Relaxed structures from a DFT study of one Fe atom on free-standing monolayer GaSe with one Se vacancy in the upper face

They can include metastable forms and reference structures, such as a clean host or a free molecule. Learned potentials proposed many of the starting structures, and made any amorphous part.

A slab (FeGa32Se31), relaxed in r2SCAN+rVV10:
64
Lattice="15.0029 0 0 -7.5014 12.9929 0 0 0 19" pbc="T T F"
Se 0.001 0.002 7.016
Se 5.618 3.244 7.149
Se 9.37 3.247 7.144
Se -1.877 3.278 7.094
Se 1.87 3.252 7.131
Se -3.751 6.499 7.141
Se 0.004 6.507 7.131
Se 7.497 6.491 7.143
Se -5.606 9.731 7.099
Se -1.868 9.748 7.132
Se 1.879 9.749 7.136
Se 5.615 9.734 7.104
Se -3.753 12.989 7.133
Se 3.735 12.989 7.101
Se 7.497 0.007 7.162
Se 3.753 6.492 7.159
Ga 13.143 1.085 8.198
Ga 7.508 10.844 8.205
Ga 1.842 1.067 8.267
Ga 5.608 1.08 8.308
Ga 9.39 1.081 8.3
Ga -0.004 4.339 8.283
Ga 3.739 4.321 8.307
Ga 7.494 4.327 8.304
Ga 11.255 4.329 8.287
Ga -1.871 7.585 8.292
Ga 1.875 7.586 8.299
Ga 5.63 7.589 8.3
Ga 9.373 7.584 8.288
Ga -3.75 10.822 8.286
Ga 0.003 10.825 8.3
Ga 3.76 10.833 8.282
Ga 13.241 1.067 10.628
Ga 7.537 10.943 10.637
Ga 1.703 0.99 10.709
Ga 5.59 1.079 10.74
Ga 9.403 1.087 10.736
Ga -0.004 4.34 10.717
Ga 3.73 4.308 10.739
Ga 7.49 4.323 10.737
Ga 11.254 4.327 10.719
Ga -1.87 7.586 10.724
Ga 1.879 7.592 10.729
Ga 5.641 7.595 10.735
Ga 9.371 7.582 10.72
Ga -3.752 10.821 10.719
Ga 0.009 10.826 10.73
Ga 3.781 10.843 10.716
Se 7.503 0.003 11.879
Se 11.339 0.016 11.862
Se -1.864 3.228 11.857
Se 1.832 3.198 11.869
Se 5.612 3.241 11.902
Se 9.38 3.25 11.89
Se -3.749 6.498 11.875
Se 0.004 6.502 11.884
Se 3.752 6.497 11.881
Se 7.503 6.494 11.89
Se -1.873 9.75 11.886
Se 1.901 9.762 11.881
Se 5.679 9.801 11.861
Se 9.359 9.762 11.858
Se -3.825 12.984 11.869
Fe 7.387 12.935 11.984

A slab (FeGa32Se31), relaxed in r2SCAN+rVV10:
64
Lattice="15.0029 0 0 -7.5014 12.9929 0 0 0 19" pbc="T T F"
Se -7.447 12.969 6.861
Se 1.88 3.304 7.004
Se 9.397 9.707 7.01
Se -3.704 12.983 6.997
Se 7.541 0.008 7.141
Se -1.847 3.245 7.062
Se 9.395 3.218 7.119
Se 5.642 3.25 7.065
Se 0.002 6.525 7.058
Se 3.751 6.52 7.08
Se 7.506 6.484 7.081
Se 11.261 6.47 7.097
Se -1.866 9.747 7.064
Se 1.885 9.775 7.124
Se 5.593 9.768 7.095
Se 11.321 0.01 7.2
Ga 1.881 1.089 8.072
Ga 7.542 10.862 8.123
Ga 5.615 1.085 8.226
Ga 13.307 1.076 8.237
Ga 3.754 4.334 8.203
Ga 7.511 4.317 8.246
Ga 0.009 4.357 8.217
Ga -1.871 7.588 8.234
Ga 1.865 7.592 8.243
Ga 5.635 7.598 8.206
Ga 9.385 7.576 8.224
Ga -3.758 10.828 8.182
Ga 9.423 1.073 8.308
Ga 11.288 4.298 8.252
Ga -0.014 10.823 8.269
Ga 3.748 10.836 8.329
Ga 1.648 1.156 10.526
Ga 13.936 0.941 10.601
Ga 3.748 4.328 10.633
Ga 5.636 7.533 10.633
Ga -3.832 10.856 10.612
Ga 7.442 10.998 10.566
Ga 5.516 1.087 10.656
Ga 9.352 1.077 10.74
Ga 11.313 4.243 10.679
Ga 7.511 4.307 10.678
Ga -0.018 4.359 10.654
Ga -1.905 7.594 10.667
Ga 1.833 7.575 10.673
Ga 9.356 7.589 10.656
Ga -0.07 10.822 10.698
Ga 3.647 10.82 10.769
Se 3.531 0.043 11.725
Se 7.399 0.008 11.831
Se -1.782 3.111 11.766
Se 5.605 3.248 11.817
Se 1.867 3.261 11.78
Se -0.037 6.506 11.836
Se 3.741 6.499 11.802
Se 7.497 6.487 11.825
Se 11.24 6.469 11.8
Se -1.981 9.77 11.82
Se 9.268 9.82 11.758
Se 9.39 3.251 11.863
Se 1.778 9.705 11.878
Fe 5.687 12.033 11.909
Se 5.567 9.649 11.985
Se 3.552 12.934 12.139

A slab (FeGa32Se31), relaxed in r2SCAN+rVV10:
64
Lattice="15.0029 0 0 -7.5014 12.9929 0 0 0 19" pbc="T T F"
Se 7.502 12.794 6.873
Se 2.028 3.369 7.042
Se 12.975 3.369 7.043
Fe 0 2.159 7.245
Se 0 6.496 7.299
Se 7.501 6.494 7.343
Se -1.871 9.736 7.318
Se 1.871 9.736 7.318
Se 5.625 9.733 7.346
Se 9.378 9.733 7.346
Se -3.752 12.984 7.317
Se 3.753 12.984 7.318
Se 5.642 3.25 7.353
Se 9.361 3.25 7.353
Se 3.773 6.499 7.367
Se 11.23 6.499 7.367
Se 0 12.987 7.358
Ga 1.792 1.006 8.387
Ga 13.212 1.006 8.388
Ga 0 4.317 8.419
Ga 5.611 1.079 8.495
Ga 9.393 1.079 8.495
Ga 3.755 4.322 8.501
Ga 7.502 4.341 8.515
Ga 11.247 4.322 8.501
Ga -1.863 7.57 8.48
Ga 1.863 7.57 8.48
Ga 5.644 7.585 8.514
Ga 9.359 7.585 8.513
Ga -3.739 10.817 8.484
Ga 0 10.807 8.492
Ga 3.74 10.817 8.485
Ga 7.502 10.883 8.454
Ga 1.696 0.863 10.851
Ga 13.307 0.862 10.852
Ga 5.595 1.072 10.925
Ga 9.409 1.072 10.926
Ga 0 4.297 10.857
Ga 3.715 4.263 10.93
Ga 7.502 4.347 10.947
Ga 11.288 4.263 10.93
Ga -1.861 7.56 10.912
Ga 1.861 7.56 10.913
Ga 5.663 7.624 10.941
Ga 9.34 7.625 10.94
Ga -3.742 10.812 10.915
Ga 0 10.798 10.927
Ga 3.742 10.812 10.915
Ga 7.502 11.266 10.887
Se 1.803 3.085 11.992
Se 13.2 3.085 11.992
Se 3.749 6.476 12.048
Se 11.254 6.476 12.047
Se 5.707 9.869 12.014
Se 9.296 9.87 12.013
Se 5.616 3.236 12.087
Se 9.387 3.236 12.088
Se 0 6.444 12.071
Se 7.501 6.511 12.127
Se -1.88 9.72 12.088
Se 1.879 9.719 12.088
Se -3.823 12.974 12.064
Se 0 12.979 12.068
Se 3.823 12.974 12.064

A slab (FeGa32Se31), relaxed in r2SCAN+rVV10:
64
Lattice="15.0029 0 0 -7.5014 12.9929 0 0 0 19" pbc="T T F"
Fe 12.929 1.198 6.704
Se -1.862 3.511 7.217
Se 3.53 12.849 7.217
Se 14.955 0.027 7.327
Se 9.353 3.261 7.449
Se 7.44 0.003 7.49
Se 1.868 3.249 7.486
Se 5.602 3.251 7.467
Se 0.015 6.515 7.477
Se 3.753 6.495 7.501
Se 7.486 6.515 7.468
Se 11.218 6.547 7.49
Se -1.881 9.747 7.454
Se 1.867 9.721 7.478
Se 5.621 9.749 7.487
Se -5.634 9.779 7.477
Se -3.785 12.982 7.477
Ga 1.813 1.068 8.615
Ga 5.571 1.092 8.64
Ga 9.364 1.077 8.565
Ga -0.009 4.342 8.616
Ga 7.469 4.349 8.62
Ga 11.249 4.344 8.565
Ga -1.869 7.595 8.627
Ga 9.341 7.621 8.64
Ga -0.011 10.813 8.627
Ga 3.736 10.829 8.617
Ga 7.482 10.887 8.615
Ga 3.741 4.329 8.655
Ga 1.875 7.579 8.653
Ga 5.622 7.587 8.655
Ga -3.742 10.822 8.654
Ga 13.13 1.081 9.011
Ga 9.429 1.075 11.015
Ga 11.284 4.289 11.015
Ga 1.602 0.679 11.058
Ga 5.574 1.081 11.065
Ga -0.025 4.261 11.062
Ga 3.702 4.26 11.088
Ga 7.466 4.351 11.052
Ga -1.843 7.563 11.056
Ga 1.896 7.567 11.074
Ga 9.351 7.624 11.065
Ga 5.663 7.655 11.088
Ga -3.694 10.794 11.093
Ga 0.029 10.807 11.056
Ga 3.798 10.883 11.063
Ga 7.714 11.263 11.058
Ga 13.407 0.921 11.463
Se 1.787 3.026 12.127
Se 9.373 3.25 12.145
Se 5.774 9.931 12.127
Se 7.513 0.008 12.156
Se 5.613 3.239 12.236
Se 0.023 6.446 12.202
Se 3.766 6.487 12.219
Se 7.502 6.511 12.236
Se 11.25 6.481 12.156
Se -1.818 9.711 12.243
Se 1.93 9.749 12.202
Se -5.613 9.792 12.223
Se -3.786 12.956 12.223
Se 11.237 0 12.296
Se 13.119 3.26 12.296

A slab (FeGa32Se31), relaxed in r2SCAN+rVV10:
64
Lattice="15.0029 0 0 -7.5014 12.9929 0 0 0 19" pbc="T T F"
Fe 5.327 11.736 6.942
Se 7.452 12.962 6.943
Se 11.144 0.325 6.993
Se 5.854 9.486 6.992
Se -1.842 3.359 7.176
Se 0.031 6.533 7.246
Se -5.512 9.715 7.176
Se -1.827 9.751 7.246
Se 1.905 9.76 7.216
Se 7.444 0.002 7.288
Se 1.839 3.196 7.304
Se 5.595 3.228 7.28
Se 9.336 3.262 7.281
Se 3.725 6.443 7.288
Se -3.738 6.502 7.25
Se 7.494 6.451 7.281
Se -3.813 12.985 7.304
Ga 13.148 1.193 8.317
Ga 7.608 10.787 8.317
Ga 9.285 1.106 8.447
Ga 11.258 4.334 8.393
Ga 0.002 4.378 8.433
Ga 5.602 7.486 8.447
Ga -1.853 7.59 8.411
Ga 1.883 7.602 8.429
Ga 9.384 7.58 8.393
Ga -3.707 10.803 8.433
Ga 0.024 10.82 8.429
Ga 3.721 10.809 8.416
Ga 1.776 1.024 8.487
Ga 5.559 1.078 8.462
Ga 3.715 4.273 8.462
Ga 7.462 4.306 8.453
Ga 13.476 1.153 10.774
Ga 11.262 4.328 10.822
Ga -1.843 7.597 10.846
Ga 9.381 7.586 10.822
Ga 3.829 10.871 10.85
Ga 7.738 11.091 10.774
Ga 1.179 0.679 10.854
Ga 5.508 1.059 10.893
Ga 9.441 1.083 10.874
Ga 3.673 4.239 10.893
Ga 7.451 4.3 10.879
Ga 0.013 4.36 10.867
Ga 1.905 7.619 10.862
Ga 5.66 7.632 10.874
Ga -3.718 10.822 10.866
Ga 0.05 10.831 10.862
Se 11.463 0.069 11.889
Se 1.766 3.075 11.935
Se 5.792 9.89 11.889
Se -3.955 12.983 11.935
Se 7.506 0.01 11.988
Se -1.872 3.28 11.994
Se 9.381 3.254 11.996
Se -3.737 6.503 11.969
Se 0.035 6.534 12.017
Se 3.763 6.494 11.988
Se 7.51 6.495 11.995
Se -5.596 9.729 11.994
Se -1.824 9.754 12.017
Se 1.959 9.791 12.02
Se 5.581 3.221 12.058

A slab (FeGa32Se31), relaxed in r2SCAN+rVV10:
64
Lattice="15.0029 0 0 -7.5014 12.9929 0 0 0 19" pbc="T T F"
Se -7.48 12.983 6.907
Se 3.761 0.01 7.315
Se 7.506 0.007 7.345
Se -1.871 3.242 7.324
Se 9.378 3.246 7.333
Se 1.877 3.289 7.275
Se 5.63 3.252 7.33
Se -0.01 6.502 7.326
Se 3.749 6.497 7.349
Se 7.499 6.49 7.332
Se 11.248 6.488 7.347
Se 1.865 9.749 7.327
Se 5.591 9.723 7.273
Se 9.371 9.731 7.314
Se -1.892 9.753 7.327
Se 3.756 12.99 7.322
Ga 1.795 1.085 8.312
Ga 7.458 10.897 8.315
Ga 13.256 1.007 8.358
Ga 5.624 1.09 8.491
Ga 9.397 1.084 8.494
Ga -0.001 4.33 8.478
Ga 3.748 4.321 8.486
Ga 7.506 4.327 8.494
Ga 11.26 4.312 8.494
Ga -1.88 7.588 8.488
Ga 1.861 7.586 8.486
Ga 5.632 7.588 8.485
Ga 9.368 7.578 8.492
Ga -3.772 10.838 8.478
Ga -0.011 10.827 8.488
Ga 3.752 10.828 8.478
Fe -7.428 12.949 9.699
Ga 5.607 1.095 10.921
Ga 9.412 1.087 10.924
Ga -0.003 4.319 10.91
Ga 3.748 4.31 10.917
Ga 7.507 4.326 10.927
Ga 11.265 4.296 10.924
Ga -1.883 7.59 10.918
Ga 1.86 7.587 10.915
Ga 5.642 7.592 10.917
Ga 9.355 7.59 10.921
Ga -3.791 10.849 10.906
Ga -0.014 10.828 10.918
Ga 3.76 10.835 10.91
Ga 13.385 0.931 10.957
Ga 1.674 1.038 10.992
Ga 7.438 11.026 10.995
Se 3.671 0.03 12.04
Se 11.341 0.011 12.04
Se 13.162 3.163 12.038
Se 9.31 9.798 12.041
Se 7.503 0.006 12.065
Se 1.856 3.221 12.081
Se 9.383 3.244 12.093
Se 5.625 3.251 12.089
Se -0.011 6.492 12.072
Se 3.748 6.497 12.053
Se 7.497 6.495 12.088
Se 11.248 6.491 12.064
Se -1.909 9.763 12.07
Se 1.873 9.755 12.07
Se 5.639 9.775 12.084

A slab (FeGa32Se31), relaxed in r2SCAN+rVV10:
64
Lattice="15.0029 0 0 -7.5014 12.9929 0 0 0 19" pbc="T T F"
Se 0.059 0.176 6.913
Se 3.845 0.022 7.037
Se 1.9 3.371 7.012
Se 13.093 3.293 7.141
Se -5.575 9.813 7.112
Se -1.847 9.756 7.137
Se 7.552 0.011 7.164
Se 5.649 3.303 7.161
Se 9.374 3.276 7.177
Se -0.017 6.527 7.163
Se 11.204 6.549 7.211
Se 3.755 6.553 7.214
Se 7.474 6.557 7.22
Se 1.893 9.747 7.217
Se 3.75 12.963 7.191
Se 5.674 9.801 7.506
Ga 1.984 1.203 8.149
Ga 13.18 1.095 8.244
Ga 7.783 11.178 8.249
Ga 5.66 1.112 8.274
Ga 9.4 1.111 8.339
Ga 0.01 4.338 8.268
Ga 3.734 4.349 8.3
Ga 7.513 4.369 8.347
Ga 11.239 4.365 8.343
Ga -1.886 7.61 8.331
Ga -0.005 10.84 8.333
Ga -3.689 10.892 8.288
Ga 1.847 7.58 8.369
Ga 9.341 7.679 8.358
Ga 5.612 7.519 8.476
Ga 3.66 10.881 8.472
Fe 6.238 10.273 9.949
Ga 1.898 0.906 10.578
Ga 13.195 0.807 10.69
Ga 5.663 1.106 10.704
Ga -0.025 4.234 10.698
Ga 3.672 4.234 10.734
Ga -3.781 10.866 10.728
Ga 7.737 12.03 10.743
Ga 9.389 1.099 10.772
Ga 11.242 4.314 10.773
Ga 7.504 4.377 10.78
Ga 1.794 7.521 10.801
Ga -1.921 7.573 10.758
Ga 9.264 7.759 10.788
Ga -0.072 10.815 10.766
Ga 5.524 7.504 10.913
Ga 3.592 10.802 10.92
Se 1.801 3.053 11.822
Se 13.143 3.078 11.817
Se 9.196 10.034 11.795
Se 3.805 0.04 11.856
Se 7.506 0.003 11.899
Se 5.616 3.258 11.882
Se 9.362 3.259 11.938
Se -0.082 6.397 11.899
Se 11.174 6.543 11.884
Se -1.949 9.74 11.915
Se 11.245 0.005 11.966
Se 3.626 6.366 11.966
Se 7.491 6.531 11.984
Se 1.722 9.681 11.993
Se 5.438 9.663 12.087

A slab (FeGa32Se31), relaxed in r2SCAN+rVV10:
64
Lattice="15.0029 0 0 -7.5014 12.9929 0 0 0 19" pbc="T T F"
Se 0.151 0.105 6.874
Se 11.054 0.067 7.042
Se 5.581 9.55 7.043
Fe 5.618 11.906 7.248
Se 3.748 0.002 7.343
Se 5.612 3.249 7.341
Se 13.118 3.249 7.319
Se 1.869 3.253 7.347
Se -0.012 6.5 7.317
Se -1.881 9.742 7.317
Se 1.859 9.741 7.298
Se 9.368 9.75 7.317
Se 7.473 0.014 7.365
Se 9.35 3.259 7.353
Se 3.741 6.474 7.366
Se 7.49 6.481 7.351
Se 11.239 6.498 7.357
Ga 1.812 1.05 8.45
Ga 13.218 1.044 8.384
Ga 3.742 10.836 8.423
Ga 7.511 10.935 8.394
Ga 5.597 1.093 8.511
Ga 9.364 1.09 8.501
Ga -0.013 4.343 8.484
Ga 3.738 4.311 8.512
Ga 7.476 4.326 8.514
Ga 11.245 4.319 8.495
Ga -1.875 7.586 8.491
Ga 1.859 7.591 8.48
Ga 5.618 7.577 8.501
Ga 9.354 7.594 8.494
Ga -3.751 10.82 8.483
Ga -0.002 10.818 8.48
Ga 13.369 1.035 10.85
Ga 1.494 0.858 10.885
Ga 5.556 1.092 10.938
Ga 9.432 1.085 10.931
Ga -0.009 4.341 10.914
Ga 3.715 4.276 10.939
Ga 7.47 4.325 10.946
Ga 11.258 4.309 10.926
Ga -1.867 7.589 10.926
Ga 1.867 7.598 10.913
Ga 5.65 7.647 10.93
Ga 9.351 7.616 10.925
Ga -3.749 10.823 10.914
Ga 0.008 10.821 10.912
Ga 3.761 10.843 10.861
Ga 7.588 11.124 10.857
Se 3.595 0.004 12.013
Se 7.502 0.006 12.048
Se 11.403 0.018 11.999
Se 1.792 3.111 12.011
Se 3.751 6.507 12.048
Se 5.716 9.892 11.987
Se -1.843 3.192 12.063
Se 5.598 3.24 12.125
Se 9.374 3.246 12.087
Se 0.007 6.5 12.088
Se 7.49 6.514 12.087
Se 11.246 6.504 12.066
Se -5.665 9.82 12.061
Se -1.871 9.757 12.087
Se 1.902 9.766 12.072
